Relaxed structures: bilayer FeO(OH)

The layers stand free in vacuum.

One layer alone (2 Fe, 2 H and 4 O atoms), relaxed in r2SCAN+rVV10:
8
Lattice="3.0544 0 0 0 3.9001 0 0 0 25.92" pbc="T T F"
H 1.527 3.066 13.28
O 1.527 3.866 13.819
Fe 0 0.019 15.129
O 0 1.948 15.514
O 1.527 3.898 16.553
Fe 1.527 1.968 16.938
O 0 1.917 18.248
H 0 1.12 18.791
